Relaxed surfaces of LiWIn26P26 (Cm)

Miller indices refer to the conventional cell with roughly a = 21.5 Å, b = 12.4 Å, c = 12.5 Å, beta = 124.5°. A slab's termination, or an adsorbate's site, needn't be the most stable one. Unless it was free, the lattice is the bulk crystal's, which may come from another functional.

A (001) slab (52 In, 2 Li, 52 P and 2 W atoms), relaxed in r2SCAN with the first 36 atoms held:
108
Lattice="12.4484 0 0 0 21.4921 0 0 0 23.2329" pbc="T T F"
Li 0 7.077 10.668
In 6.224 10.472 10.674
Li 6.224 17.823 10.668
In 0 21.218 10.674
In 2.073 3.523 10.755
In 10.376 3.523 10.755
In 6.224 3.562 10.836
In 4.066 7.063 10.831
In 8.383 7.063 10.831
In 2.051 10.69 10.791
In 10.397 10.69 10.791
In 0 14.308 10.836
In 4.152 14.269 10.755
In 8.297 14.269 10.755
In 2.159 17.809 10.831
In 10.29 17.809 10.831
In 4.173 21.436 10.791
In 8.275 21.436 10.791
P 0 9.367 11.388
P 6.224 20.113 11.388
P 1.927 5.912 11.504
P 10.521 5.912 11.504
P 4.297 16.658 11.504
P 8.151 16.658 11.504
P 0 2.215 11.55
P 4.142 2.336 11.644
P 8.306 2.336 11.644
P 6.224 12.961 11.55
P 2.082 13.082 11.644
P 10.367 13.082 11.644
P 6.224 5.96 11.667
P 4.098 9.463 11.745
P 8.35 9.463 11.745
P 0 16.706 11.667
P 2.126 20.209 11.745
P 10.322 20.209 11.745
In 1.778 0.879 6.782
In 10.671 0.879 6.782
In 4.447 11.625 6.782
In 8.002 11.625 6.782
P 0 7.11 6.973
P 6.224 17.856 6.973
In 0 4.774 7.814
In 6.224 15.52 7.814
In 6.224 1.087 7.928
In 4.05 4.823 7.861
In 8.399 4.823 7.861
In 1.97 8.321 7.855
In 10.478 8.321 7.855
In 0 11.833 7.928
In 2.175 15.569 7.861
In 10.274 15.569 7.861
In 4.254 19.067 7.855
In 8.194 19.067 7.855
P 4 0.032 8.13
P 8.448 0.032 8.13
P 2.046 3.36 8.067
P 10.403 3.36 8.067
P 6.224 3.592 8.106
P 4.232 7.294 8.129
P 8.217 7.294 8.129
In 6.224 9.094 8.088
P 2.224 10.778 8.13
P 10.225 10.778 8.13
P 4.178 14.106 8.067
P 8.27 14.106 8.067
P 0 14.338 8.106
P 1.992 18.041 8.129
P 10.456 18.041 8.129
In 0 19.84 8.088
In 0 9.774 13.901
In 6.224 20.52 13.901
In 2.371 5.701 13.996
In 10.077 5.701 13.996
In 3.853 16.447 13.996
In 8.595 16.447 13.996
In 0 2.041 14.231
In 6.224 12.787 14.231
In 4.213 2.338 14.302
In 8.235 2.338 14.302
In 6.224 5.853 14.334
In 2.011 13.084 14.302
In 10.438 13.084 14.302
In 0 16.599 14.334
In 4.374 9.597 14.386
In 8.074 9.597 14.386
In 1.85 20.343 14.386
In 10.598 20.343 14.386
P 0 4.837 15.024
P 1.938 8.195 15.022
P 10.51 8.195 15.022
P 6.224 15.583 15.024
P 4.286 18.941 15.022
P 8.162 18.941 15.022
P 6.224 1.094 15.231
P 2.132 1.188 15.244
P 10.316 1.188 15.244
P 0 11.84 15.231
P 4.092 11.934 15.244
P 8.356 11.934 15.244
P 4.183 4.68 15.29
P 8.266 4.68 15.29
P 6.224 8.2 15.342
P 2.041 15.426 15.29
P 10.407 15.426 15.29
P 0 18.946 15.342
W 0 7.077 15.386
W 6.224 17.823 15.386

A (20-1) slab (52 In, 2 Li, 52 P and 2 W atoms, net moment 2.8 μB), relaxed in r2SCAN with the first 58 atoms held:
108
Lattice="12.4484 0 0 6.2242 10.9209 0 0 0 34.0716" pbc="T T F"
In 12.448 4.897 11.743
P 10.346 6.204 12.322
P 14.551 6.204 12.322
P 4.142 2.521 12.421
P 8.306 2.521 12.421
P 6.224 6.159 12.429
P 12.448 9.839 12.352
P 8.296 9.779 12.456
P 16.601 9.779 12.456
P 12.448 2.473 12.566
In 6.224 5.73 14.918
In 10.44 6.19 14.87
In 14.457 6.19 14.87
In 12.448 9.87 14.891
In 4.173 2.522 14.96
In 8.275 2.522 14.96
In 8.13 9.896 15.019
In 16.767 9.896 15.019
In 12.448 2.485 15.204
P 4.091 0.079 15.759
P 8.357 0.079 15.759
P 10.322 3.834 15.795
P 14.575 3.834 15.795
P 12.448 7.462 15.776
P 4.307 7.241 15.892
P 8.142 7.241 15.892
P 6.224 3.529 16.006
W 6.224 8.487 16.582
In 12.448 0.457 17.49
In 4.176 0.139 18.317
In 8.273 0.139 18.317
In 12.448 7.352 18.341
Li 6.224 3.621 18.404
In 2.159 3.78 18.362
In 10.29 3.78 18.362
In 8.387 7.147 18.509
In 16.51 7.147 18.509
P 6.224 8.682 18.91
P 2.005 1.297 19.003
P 10.444 1.297 19.003
P 12.448 4.938 19.12
P 10.358 8.602 19.12
P 14.539 8.602 19.12
P 6.224 1.318 19.15
P 4.297 4.8 19.22
P 8.151 4.8 19.22
In 2.05 1.327 21.57
In 10.399 1.327 21.57
In 6.224 1.28 21.654
In 4.152 4.899 21.722
In 8.297 4.899 21.722
In 12.448 4.961 21.658
In 10.406 8.52 21.667
In 14.49 8.52 21.667
In 6.224 8.512 21.863
P 8.327 9.818 22.442
P 16.57 9.818 22.442
P 12.448 2.532 22.472
In 6.224 3.718 7.22
In 12.448 7.265 7.299
Li 12.448 0.045 8.344
In 4.148 0.089 8.745
In 8.3 0.089 8.745
In 8.318 7.331 8.75
In 16.579 7.331 8.75
In 10.388 3.726 8.796
In 14.509 3.726 8.796
P 6.224 1.461 8.917
P 4.288 4.847 8.925
P 8.16 4.847 8.925
P 10.512 8.516 8.91
P 14.385 8.516 8.91
P 1.966 1.249 8.989
P 10.482 1.249 8.989
P 6.224 8.646 8.974
P 12.448 5.093 9.085
In 6.224 1.366 11.533
In 4.192 4.905 11.537
In 8.257 4.905 11.537
In 10.393 8.617 11.518
In 14.504 8.617 11.518
In 2.043 1.278 11.605
In 10.406 1.278 11.605
In 6.224 8.605 11.586
P 4.144 2.468 22.512
P 8.305 2.468 22.512
P 12.448 9.764 22.533
P 6.224 6.093 22.64
P 10.369 6.135 22.559
P 14.528 6.135 22.559
In 12.448 2.313 25.047
In 12.448 9.245 25.011
In 4.244 2.51 25.056
In 8.205 2.51 25.056
In 10.357 6.282 25.14
In 14.54 6.282 25.14
In 6.224 6.819 25.14
In 8.16 9.764 25.075
In 16.736 9.764 25.075
P 10.339 3.722 25.62
P 14.557 3.722 25.62
P 10.555 10.782 26.072
P 14.342 10.782 26.072
P 12.448 0.083 26.178
P 8.37 7.473 26.206
P 16.527 7.473 26.206
P 12.448 7.16 26.309
W 6.224 1.051 26.389
